Relaxed structures from a DFT study of randomly placed interstitial H atoms in Al (Fm-3m); 2.9 per 100 lattice sites

They can include metastable forms, forms that only their symmetry keeps from distorting, and reference structures, such as a clean host or a free molecule. Many lattices were held, and may come from another functional. Learned potentials proposed many of the starting structures, and made any amorphous part.

A periodic cell (208 Al and 6 H atoms), relaxed in PBEsol with the lattice free:
214
Lattice="4.0231 -10.0608 10.0584 4.0247 -8.0613 -12.0833 14.111 6.0526 0.0039" pbc="T T T"
Al 18.065 -2.085 -11.999
H 11.093 -5.028 -11.071
Al 6.051 -8.053 -10.08
Al 14.086 -4.031 -10.069
Al 12.163 -6.108 -9.992
Al 8.094 -6.029 -10.04
Al 18.128 -4.057 -10.046
Al 10.016 -3.948 -9.985
Al 16.095 -2.016 -10.036
Al 6.065 -10.082 -8.079
Al 10.096 -10.038 -8.06
Al 4.056 -8.067 -8.092
Al 8.064 -8.052 -8.056
Al 6.044 -6.05 -8.052
Al 18.144 -6.068 -8.072
Al 10.09 -6.039 -8.051
Al 16.12 -4.059 -8.081
Al 12.092 -4.023 -8.051
Al 14.054 -1.996 -8.087
Al 16.109 0.05 -8.096
Al 12.106 -8.074 -8.028
Al 14.133 -6.043 -8.027
Al 8.052 -4.023 -8.016
Al 16.104 -1.993 -6.264
Al 18.13 -8.039 -6.054
Al 18.168 -4.056 -6.108
Al 14.029 0.087 -6.119
Al 10.06 -12.078 -6.04
Al 5.987 -12.033 -5.981
Al 8.043 -10.072 -6.043
Al 12.084 -10.076 -6.033
Al 6.028 -8.059 -6.041
Al 10.065 -8.058 -6.04
Al 14.11 -8.057 -6.038
Al 4.018 -6.052 -6.046
Al 8.061 -6.048 -6.04
Al 12.092 -6.043 -6.044
Al 16.121 -6.025 -6.034
Al 6.049 -4.042 -6.033
Al 10.085 -4.026 -6.041
Al 14.104 -4.012 -6.039
Al 8.077 -2.008 -6.025
Al 12.101 -2 -6.037
Al 16.12 2.006 -6.047
H 17.065 -2.941 -5.015
H 15.154 -1.028 -5.024
Al 16.13 -12.049 -4.06
Al 10.087 -14.109 -4.009
Al 8.046 -12.087 -4.036
Al 12.082 -12.087 -4.025
Al 10.055 -10.08 -4.034
Al 14.099 -10.07 -4.031
Al 6.01 -10.039 -4.01
Al 18.14 -10.046 -4.041
Al 8.047 -8.06 -4.026
Al 12.079 -8.067 -4.039
Al 16.112 -8.045 -4.033
Al 20.126 -8.027 -4.05
Al 14.069 -6.065 -4.023
Al 6.074 -6.017 -4.016
Al 10.07 -6.047 -4.038
Al 18.091 -6.008 -4.018
Al 16.018 -4.082 -3.958
Al 4.065 -4.023 -4.013
Al 8.081 -4.015 -4.033
Al 12.066 -4.049 -4.024
Al 14.034 -2.077 -3.953
Al 6.073 -2.024 -4.029
Al 10.093 -2 -4.025
Al 8.08 0.012 -4.016
Al 12.106 0.01 -4.029
Al 14.113 2.015 -4.034
Al 4.092 -7.964 -3.947
Al 16.202 0.083 -3.949
Al 16.184 -14.013 -2.096
Al 6.019 -12.096 -2.057
Al 8.063 -14.097 -2.028
Al 12.118 -14.068 -1.999
Al 10.065 -12.079 -2.014
Al 14.105 -12.076 -2.02
Al 18.154 -12.045 -2.027
Al 8.045 -10.071 -2.013
Al 12.073 -10.071 -2.023
Al 16.113 -10.061 -2.026
Al 20.159 -10.052 -2.017
Al 10.086 -8.054 -2.042
Al 14.084 -8.065 -2.018
Al 6.069 -8.041 -1.978
Al 18.123 -8.047 -2.028
Al 12.075 -6.05 -2.013
Al 16.084 -6.062 -1.995
Al 4.07 -6.007 -1.951
Al 8.08 -6.015 -2.032
Al 14.06 -4.055 -1.968
Al 2.025 -4.003 -1.986
Al 6.075 -4.021 -2.002
Al 10.079 -4.02 -2.016
Al 18.092 -4.008 -2.039
Al 4.062 -2.039 -2.021
Al 8.078 -2.003 -2.015
Al 12.066 -2.011 -1.992
Al 16.118 -1.997 -2.016
Al 6.047 -0.018 -2.04
Al 10.076 0.02 -2.01
Al 14.115 0.01 -2.023
Al 12.098 2.02 -2.02
Al 14.109 4.038 -2.008
Al 10.15 -16.036 -1.946
Al 5.967 -10.135 -0.078
Al 8.134 -7.98 -0.062
Al 5.98 1.958 -0.065
Al 8.063 -16.102 -0.018
Al 10.082 -14.067 0.023
Al 8.05 -12.077 -0.01
Al 16.097 -12.073 -0.021
Al 12.062 -12.044 0.009
Al 10.053 -10.058 0.001
Al 14.08 -10.062 -0.012
Al 18.12 -10.048 -0.018
Al 4.036 -8.053 0.002
Al 12.07 -8.054 -0.002
Al 16.094 -8.055 -0.009
Al 20.15 -8.028 -0.032
Al 14.081 -6.051 0.01
Al 6.064 -6.035 0.025
Al 10.092 -6.014 -0.002
Al 18.102 -6.044 -0.026
Al 4.043 -4.009 0.019
Al 8.075 -4.018 -0.001
Al 12.078 -4.021 0.014
Al 16.111 -4.026 -0.015
Al 2.008 -2.008 0.004
Al 6.061 -1.999 -0.007
Al 10.069 -2.005 0.003
Al 14.1 -2.008 -0.015
Al 4.011 -0.008 -0.024
Al 8.057 0.015 0.003
Al 12.082 0.006 -0.016
Al 16.125 0.018 0.001
Al 10.063 2.021 0.002
Al 14.101 2.022 -0.004
Al 12.067 4.012 0.013
H 7.051 -9.061 1.004
Al 8.051 -14.096 2.002
Al 6.043 -12.081 1.993
Al 10.091 -12.091 2.03
Al 14.093 -12.044 2.035
Al 12.077 -10.05 2.018
Al 16.08 -10.04 1.98
Al 10.06 -8.054 2.017
Al 14.081 -8.039 2.011
Al 18.116 -8.007 1.974
Al 4.007 -6.01 2.024
Al 8.057 -6.041 2.019
Al 12.072 -6.037 2.022
Al 16.106 -6.023 2
Al 2.015 -4.023 2.008
Al 6.078 -4.006 1.995
Al 10.066 -4.023 2.022
Al 14.097 -4.028 2.004
Al 18.142 -4.013 2.003
Al 4.048 -1.97 1.981
Al 8.069 -2.002 2.017
Al 12.084 -2.019 2.006
Al 16.114 -2.029 1.972
Al 6.057 0.021 2.008
Al 10.1 -0.018 2.022
Al 14.078 -0.006 1.972
Al 12.082 2.004 2.005
Al 8.121 -10.138 2.081
Al 5.969 -7.981 2.09
Al 4.108 -3.935 3.947
Al 16.038 -0.064 3.939
Al 8.067 -12.117 4.033
Al 6.042 -10.074 4.012
Al 10.101 -10.069 4.045
Al 14.106 -10.042 4.03
Al 8.048 -8.058 4.022
Al 3.998 -8.042 4.042
Al 12.082 -8.038 4.034
Al 16.09 -8.008 4.011
Al 6.031 -6.009 4.049
Al 10.057 -6.04 4.033
Al 14.093 -6.019 4.025
Al 18.137 -6.024 4.008
Al 8.056 -4.019 4.034
Al 12.076 -4.026 4.028
Al 16.12 -4.012 4.012
Al 10.079 -2.014 4.034
Al 14.075 -2.031 4.002
Al 12.098 0.003 4.025
H 3.009 -5.023 4.997
Al 6.046 -12.116 6.003
Al 8.081 -10.087 5.999
Al 6.049 -8.081 6.037
Al 10.07 -8.044 6.04
Al 14.105 -8.031 6.039
Al 8.046 -6.039 6.045
Al 12.086 -6.026 6.041
Al 16.132 -6.015 6.029
Al 10.069 -4.021 6.045
Al 14.111 -4.008 6.028
Al 18.138 -4.015 6.034
Al 12.093 -1.995 6.033
Al 16.097 -1.988 6.013
Al 4.089 -6.076 6.083
Al 6.104 -10.151 7.966
Al 8.034 -8.064 8.022
Al 3.961 -8.012 8.006
Al 14.132 -6.015 8.023
Al 12.081 -8.032 8.054
Al 10.074 -6.031 8.055
Al 16.131 -4.003 8.051
H 5.051 -9.067 9.067

A periodic cell (208 Al and 6 H atoms), relaxed in PBEsol with the lattice free:
214
Lattice="4.0371 -8.0517 -12.0625 -12.0913 4.0356 -8.0415 8.0655 12.0936 -4.0344" pbc="T T T"
Al -2.042 3.975 -22.033
Al 0.091 6.14 -22.049
Al -6.044 -2.007 -20.103
Al -4.029 0.013 -20.106
Al -2.016 2.007 -20.083
Al -4.042 4.035 -20.088
Al 0.013 4.052 -20.113
Al -1.996 6.058 -20.114
Al 2.054 6.072 -20.094
Al 0.016 8.102 -20.094
Al -6.016 -3.992 -18.085
Al -8.056 -2.008 -18.092
Al -4.032 -1.992 -18.105
Al -6.04 0.017 -18.092
Al -2.012 0.016 -18.091
Al 2.021 0.018 -18.096
Al -4.025 2.026 -18.09
Al 0.008 2.031 -18.093
Al 4.013 2.045 -18.122
Al -2.005 4.042 -18.103
Al 6.028 4.016 -18.114
Al 2.026 4.052 -18.109
Al -4.021 6.055 -18.109
Al 0.009 6.068 -18.117
Al 4.051 6.054 -18.106
Al -2.001 8.072 -18.106
Al 2.024 8.081 -18.11
Al 0.016 10.098 -18.101
Al -0.063 -3.935 -16.16
Al -4.019 -4.018 -16.088
Al -6.044 -1.995 -16.082
Al -2.04 -1.999 -16.118
Al 2.019 -2 -16.075
Al -8.053 0.014 -16.079
Al -4.049 0.015 -16.102
Al 0.009 0.016 -16.077
Al 4.045 0.007 -16.094
Al -6.033 2.034 -16.079
Al -1.999 2.023 -16.079
Al 2.054 2.033 -16.106
Al 6.065 1.987 -16.122
Al -4.009 4.036 -16.085
Al 4.043 4.042 -16.088
Al 8.061 4.023 -16.108
Al 0.022 4.061 -16.118
Al -6.026 6.049 -16.099
Al 6.031 6.038 -16.07
Al -1.999 6.05 -16.098
Al 2.008 6.073 -16.122
Al -4.009 8.056 -16.108
Al 0.011 8.08 -16.096
Al 4.044 8.074 -16.145
Al -1.991 10.083 -16.095
Al 2.029 10.1 -16.093
H 1.012 -5.01 -15.08
Al -1.997 -4.023 -14.086
Al -4.045 -2.018 -14.087
Al 0.014 -2.004 -14.075
Al -2.077 -0.058 -14.14
Al -10.063 0.013 -14.073
Al -6.031 0.018 -14.07
Al 2.019 0.014 -14.067
Al 6.065 0.012 -14.085
Al -8.049 2.035 -14.076
Al -4.012 2.028 -14.066
Al 4.047 2.025 -14.079
Al 8.115 2.014 -14.066
Al 0.082 2.094 -14.144
Al -1.995 4.028 -14.073
Al 6.117 3.957 -14.14
Al 10.095 4.035 -14.087
Al -6.032 4.054 -14.08
Al 2.052 4.066 -14.083
Al -4.009 6.045 -14.083
Al 0.013 6.049 -14.086
Al 8.069 6.036 -14.082
Al 3.966 6.133 -14.146
Al -6.012 8.045 -14.101
Al 6.074 8.035 -14.088
Al -2.001 8.053 -14.091
Al 2.004 8.097 -14.086
Al -4.01 10.055 -14.115
Al 0.015 10.088 -14.084
Al -1.984 12.098 -14.113
Al -0.073 -6.099 -14.015
Al 2.088 -3.95 -13.994
Al 4.038 -1.981 -14.04
H -1.003 1.015 -13.064
H 5.046 5.056 -13.068
H 3.027 11.092 -13.084
Al -3.952 12.022 -12.151
Al 4.036 -8.05 -12.062
Al 2.014 -6.04 -12.069
Al 0.011 -4.037 -12.065
Al -1.982 -2.018 -12.091
Al 6.053 -2.004 -12.058
Al -8.067 0.022 -12.091
Al -4.021 0.011 -12.057
Al 4.039 0.015 -12.056
Al -10.068 2.028 -12.072
Al 1.99 1.997 -12.059
Al 6.051 2.025 -12.072
Al -6.044 2.057 -12.086
Al 0 4.026 -12.065
Al 8.073 4.039 -12.075
Al -8.06 4.058 -12.07
Al -4.05 4.067 -12.053
Al -2.015 6.041 -12.068
Al 2.025 6.044 -12.063
Al -6.05 6.071 -12.069
Al 10.087 6.052 -12.074
Al -0.015 8.029 -12.065
Al -4.028 8.066 -12.077
Al 4.038 8.066 -12.073
Al 8.093 8.083 -12.06
Al -6.042 10.091 -12.08
Al -1.99 10.052 -12.09
Al 0.004 12.094 -12.084
Al -2.016 14.112 -12.074
Al 4.058 -4.026 -12.03
Al 2.049 -2.011 -12.016
Al 0.066 -0.07 -11.986
Al -2.09 2.091 -11.98
Al 3.963 3.968 -11.999
Al 6.13 6.123 -11.996
Al 1.948 10.01 -12.003
H -4.998 13.109 -11.057
Al -3.954 -2.079 -10.123
Al -2.02 0 -10.052
Al 6.054 0.003 -10.051
Al -6.116 0.083 -10.123
Al -0.011 2.013 -10.052
Al -8.085 2.053 -10.064
Al -10.087 4.044 -10.053
Al -6.054 4.049 -10.052
Al 6.058 4.035 -10.076
Al -0.004 6.041 -10.052
Al 4.042 6.044 -10.065
Al -8.068 6.062 -10.06
Al -4.04 6.063 -10.052
Al -6.054 8.08 -10.064
Al -2.031 8.06 -10.063
Al -4.031 10.086 -10.069
Al -0.033 10.073 -10.052
Al 4.028 10.085 -10.073
Al -2.018 12.1 -10.072
Al 2.016 12.105 -10.08
Al 0.001 14.111 -10.075
Al 2.024 -4.038 -10.044
Al 0.007 -2.042 -10.027
Al 4.047 -2.01 -10.034
Al 2.038 -0.003 -10.018
Al -4.058 2.025 -10.019
Al 4.031 1.993 -10.039
Al 1.989 4.02 -10.034
Al -2.026 4.061 -10.022
Al 8.106 6.059 -10.043
Al 2.012 8.036 -10.041
Al 6.059 8.096 -10.039
Al -8.071 4.041 -8.054
Al 4.047 4.011 -8.079
Al 6.082 6.043 -8.082
Al -6.055 6.058 -8.053
Al -4.037 8.076 -8.051
Al -0.033 8.067 -8.071
Al 4.034 8.062 -8.054
Al -2.034 10.088 -8.054
Al 2.002 10.101 -8.097
Al -0.004 12.1 -8.066
Al 4.033 12.104 -8.07
Al -2.021 -2.018 -8.047
Al 2.027 -2.009 -8.03
Al 0.003 0 -8.049
Al 4.045 0.005 -8.031
Al -3.967 0.074 -7.967
Al -6.059 2.017 -8.046
Al -1.995 2.043 -8.029
Al 2.021 2.02 -8.044
Al -4.038 4.043 -8.034
Al 0.004 4.044 -8.032
Al 2.022 6.045 -8.042
Al -2.017 6.059 -8.037
Al 8.077 8.072 -8.047
Al 6.052 10.086 -8.046
Al 0.031 2.02 -6.055
Al -6.077 4.041 -6.066
Al 4.117 5.983 -6.119
Al -4.037 6.082 -6.058
Al 1.944 8.124 -6.127
Al 4.01 10.073 -6.078
Al 6.04 12.122 -6.078
Al 0.012 -2.012 -6.028
Al -1.981 -0.016 -6.037
Al 2.03 0.009 -6.037
Al -4.025 2.049 -6.007
Al 4.039 2.029 -6.041
Al -2.016 4.044 -6.022
Al 2.024 4.045 -6.035
Al 0.002 6.05 -6.028
Al 6.054 8.066 -6.038
Al 8.068 10.08 -6.042
H 3.025 7.051 -5.05
Al -1.949 1.954 -4.096
Al 6.019 10.159 -4.106
Al 0.03 -0.014 -4.027
Al -6.043 2.022 -4.025
Al 2.013 2.027 -4.023
Al -0.029 4.012 -4.009
Al 4.026 4.048 -4.037
Al 1.946 5.979 -3.964
Al 4.114 8.124 -3.968
Al -0.016 2.014 -2.011
Al 1.996 4.01 -1.99
Al 4.006 6.032 -2.018

A periodic cell (208 Al and 6 H atoms), relaxed in PBEsol with the lattice free:
214
Lattice="0.0064 8.0664 12.0776 -0.0091 -12.082 8.0399 16.0775 0.0124 0.0003" pbc="T T T"
Al 0.006 -2.017 2.001
Al 4.035 -2.021 2.005
Al 8.032 -2.006 2.012
Al 12.043 -2.015 1.998
Al 2.041 -0.021 1.98
Al 6.048 0.003 2.009
Al 10.037 0.008 2.005
Al 14.071 0.014 2.015
Al 6.011 -6.039 4.024
Al 4.01 -4.028 4.016
Al 8.018 -4.033 4.021
Al 12.041 -4.03 4.009
Al 16.069 -4.012 4.002
Al 2.015 -2.007 4.011
Al 6.036 -2.023 4.014
Al 10.03 -2.008 4.019
Al 14.057 -2.046 3.972
Al 0.019 -0.006 4.01
Al 4.063 -0.031 4.012
Al 8.045 0.014 4.028
Al 12.034 -0.02 3.973
Al 2.119 1.904 3.956
Al 6.039 2.023 4.018
Al 10.057 2.031 4.034
Al 14.106 2.027 4.003
H 1.078 3.066 4.964
Al 14.026 -0.096 5.907
Al 12.159 1.976 5.939
Al 6.047 -8.057 6.003
Al 10.043 -8.05 6.029
Al 2.003 -8.042 6.042
Al 14.061 -8.04 6.03
Al 4.004 -6.04 6.039
Al 8.023 -6.045 6.028
Al 12.048 -6.029 6.027
Al 16.043 -6.013 6.003
Al 1.997 -4.002 6.003
Al 6.01 -4.034 6.034
Al 10.022 -4.046 6.007
Al 14.044 -4.002 6.022
Al 4.021 -2.015 6.033
Al 8.01 -2.014 6.013
Al 12.016 -2.023 6.025
Al 16.073 -1.993 6.024
Al 2.013 -0.006 6.034
Al 6.035 0.007 6.034
Al 10.052 0.016 6.047
Al 0.015 1.988 6.004
Al 4.033 2.019 6.025
Al 8.051 2.024 6.043
Al 6.04 4.036 6.039
Al 14.076 4.045 6.061
H 15.012 0.991 7.09
H 11.07 3.015 7.052
Al 6.062 -10.086 8.022
Al 10.045 -10.056 8.045
Al 2.02 -10.046 8.049
Al 14.064 -10.045 8.048
Al 4.089 -8.119 7.967
Al -0.001 -8.037 8.049
Al 8.038 -8.049 8.042
Al 12.044 -8.033 8.037
Al 1.929 -5.958 7.969
Al 6.008 -6.045 8.045
Al 10.034 -6.024 8.036
Al 14.055 -6.011 8.03
Al 8.005 -4.038 8.03
Al 12.044 -4 8.045
Al 16.046 -3.974 8.028
Al 9.968 -2.068 7.976
Al 6.022 -2.015 8.046
Al 14.047 -1.973 8.039
Al 4.023 0.001 8.043
Al 12.134 0.106 7.956
Al 2.027 1.99 8.026
Al 0.089 3.958 7.968
Al 8.052 4.034 8.045
Al 12.053 -12.061 8.051
Al 0.007 -12.049 8.066
Al 4.016 -4.04 8.053
Al 2.031 -2.04 8.055
Al 0.072 -0.084 8.125
Al 8.019 -0.02 8.062
Al 6.031 2.021 8.051
Al 9.971 1.951 8.129
Al 13.991 2.164 8.145
Al 4.056 4.041 8.073
Al 12.102 4.155 8.147
H 3.015 -7.034 9.044
H 11.043 -0.97 9.045
H 15.098 5.058 9.073
Al 4.051 -10.064 10.016
Al 6.017 -8.039 10.041
Al 14.035 -8.02 10.029
Al 0 -6.014 10.028
Al 8.027 -6.021 10.045
Al 12.045 -6.013 10.048
Al 10.038 -3.995 10.039
Al 14.053 0.023 10.041
Al 16.068 2.033 10.049
Al 2.006 4.034 10.044
Al -0.007 -10.071 10.068
Al 8.036 -10.058 10.055
Al 12.047 -10.049 10.055
Al 1.94 -8.119 10.13
Al 10.04 -8.037 10.058
Al 4.085 -5.964 10.136
Al 2.018 -4.034 10.06
Al 6.048 -3.998 10.07
Al 14.08 -4.024 10.061
Al 12.122 -2.055 10.12
Al 0.008 -2.035 10.089
Al 4.025 -2.01 10.067
Al 8.034 -1.999 10.062
Al 2.032 -0.008 10.086
Al 6.014 0.009 10.066
Al 4.017 2.02 10.059
Al 7.986 2.045 10.096
Al 11.996 2.015 10.089
Al 6.032 4.049 10.073
Al 10.039 4.043 10.068
Al 0.08 6.13 10.144
Al 4.029 6.059 10.068
Al 8.053 6.053 10.061
Al 12.076 6.092 10.099
Al 9.948 0.056 10.163
Al 14.004 4.017 10.198
Al 8.008 -8.036 12.043
Al 15.969 -7.948 12.008
Al 10.026 -6.002 12.039
Al 4.02 -8.049 12.052
Al 12.053 -8.037 12.07
Al 2.014 -6.047 12.068
Al 6.047 -6.015 12.087
Al 14.032 -6 12.07
Al 0.009 -4.04 12.08
Al 4.023 -3.991 12.099
Al 8.039 -4 12.065
Al 12.047 -4.018 12.084
Al 2.013 -2.016 12.086
Al 6.028 -1.993 12.08
Al 10.045 -2.001 12.07
Al 14.088 -1.996 12.087
Al -0.001 0.003 12.073
Al 4.018 0.011 12.084
Al 7.994 0.019 12.11
Al 12.046 0.002 12.067
Al 2.007 2.027 12.065
Al 6.007 2.028 12.088
Al 10.013 2.05 12.113
Al 14.053 1.996 12.089
Al 0.009 4.038 12.069
Al 4.018 4.037 12.069
Al 12.021 4.038 12.106
Al 8.028 4.052 12.085
Al 2.048 6.054 12.088
Al 6.035 6.058 12.076
Al 10.05 6.059 12.077
Al 14.082 6.076 12.092
Al 8.055 8.065 12.071
Al 9.979 -7.977 14.011
Al 2.127 -7.968 14.132
Al 0.001 -6.046 14.09
Al 4.052 -6.002 14.087
Al 8.021 -6.004 14.08
Al 12.027 -6.028 14.074
Al 2.009 -4.026 14.096
Al 6.039 -3.995 14.087
Al 10.04 -4.011 14.083
Al 14.062 -3.99 14.068
Al 0.003 -2.013 14.092
Al 4.015 -1.995 14.098
Al 8.038 -1.997 14.084
Al 12.054 -1.994 14.083
Al 2.004 0.011 14.087
Al 6.014 0.017 14.106
Al 10.046 0.014 14.081
Al 14.066 0.009 14.09
Al 0.001 2.018 14.078
Al 4.008 2.025 14.092
Al 8.019 2.03 14.099
Al 12.046 2.019 14.087
Al 2.016 4.038 14.085
Al 6.025 4.037 14.082
Al 10.032 4.049 14.105
Al 14.066 4.031 14.064
Al 14.02 -5.931 16.035
Al 2.012 -6.013 16.122
Al 6.038 -6.027 16.096
Al 10.041 -6.024 16.095
Al 0.004 -4.019 16.11
Al 4.026 -4.013 16.094
Al 8.042 -4.008 16.098
Al 12.039 -3.987 16.093
Al 2.01 -1.996 16.102
Al 6.037 -2 16.094
Al 10.047 -1.992 16.093
Al 14.065 -1.994 16.104
Al 4.012 0.016 16.107
Al 8.041 0.014 16.089
Al 12.057 0.016 16.096
Al 16.075 0.022 16.099
Al 2.004 2.024 16.096
Al 10.043 2.019 16.09
Al 14.06 2.034 16.088
Al 2.036 -3.982 18.124
Al 6.041 -4.021 18.099
Al 10.052 -4.004 18.11
Al 14.077 -3.998 18.114
Al 0.007 -1.99 18.122
Al 4.04 -2.014 18.084
Al 8.053 -2 18.102
Al 12.059 -1.989 18.111
Al 4.043 -4.007 20.112
